Relaxed structures: Mo0.25W0.75Te2 on WS2

In the stack, the two sheets are strained by up to about 3% to share a cell.

The stack (Mo3S32Te24W25), relaxed in r2SCAN+rVV10:
84
Lattice="12.4848 0 0 -6.2424 10.8122 0 0 0 24.3961" pbc="T T F"
S 0.001 1.802 6.981
S 3.122 1.802 6.982
S 6.243 1.802 6.981
S 9.364 1.802 6.982
S -1.561 4.505 6.981
S 1.56 4.505 6.981
S 4.682 4.505 6.981
S 7.802 4.505 6.981
S -3.121 7.208 6.981
S 0 7.208 6.983
S 3.122 7.208 6.981
S 6.243 7.208 6.982
S -4.682 9.911 6.981
S -1.561 9.912 6.981
S 1.56 9.911 6.981
S 4.681 9.912 6.981
W 0 -0.001 8.562
W 3.12 0.001 8.564
W 6.242 -0.001 8.562
W 9.362 0.001 8.564
W -1.56 2.702 8.564
W 1.562 2.704 8.563
W 4.682 2.702 8.564
W 7.804 2.704 8.563
W -3.121 5.405 8.562
W -0.001 5.407 8.564
W 3.121 5.405 8.562
W 6.241 5.407 8.564
W -4.681 8.108 8.564
W -1.559 8.11 8.563
W 1.561 8.108 8.564
W 4.683 8.11 8.563
S 0.004 1.802 10.141
S 6.247 1.802 10.141
S -1.562 4.502 10.147
S 1.557 4.508 10.145
S 4.681 4.502 10.147
S 7.799 4.508 10.145
S -3.117 7.208 10.141
S 3.125 7.208 10.141
S -4.683 9.908 10.147
S -1.565 9.914 10.145
S 1.56 9.908 10.147
S 4.678 9.914 10.145
S 3.122 1.803 10.151
S 9.365 1.803 10.151
S 0.001 7.209 10.151
S 6.243 7.209 10.151
Te 2.393 0.173 13.817
Te 8.635 0.173 13.822
Te -0.736 1.973 13.822
Te 5.507 1.973 13.822
Te 2.393 3.771 13.823
Te 8.636 3.771 13.819
Te -0.728 5.579 13.818
Te 5.514 5.579 13.818
Te -3.857 7.379 13.826
Te 2.385 7.379 13.822
Te -0.728 9.176 13.819
Te 5.515 9.177 13.819
Mo 0.31 0.17 15.596
W 6.547 0.169 15.596
W 3.434 1.967 15.599
W 9.676 1.977 15.6
W 0.304 3.775 15.597
Mo 6.553 3.774 15.597
W -2.809 5.571 15.596
W 3.434 5.581 15.596
Mo 0.309 7.378 15.6
W 6.547 7.378 15.6
W -2.808 9.185 15.597
W 3.434 9.176 15.597
Te 2.39 0.17 17.374
Te 8.633 0.17 17.37
Te -0.73 1.972 17.375
Te 5.513 1.972 17.375
Te 2.39 3.774 17.37
Te 8.633 3.774 17.375
Te -0.731 5.576 17.374
Te 5.512 5.575 17.374
Te -3.851 7.378 17.371
Te 2.391 7.378 17.375
Te -0.73 9.18 17.375
Te 5.512 9.181 17.375
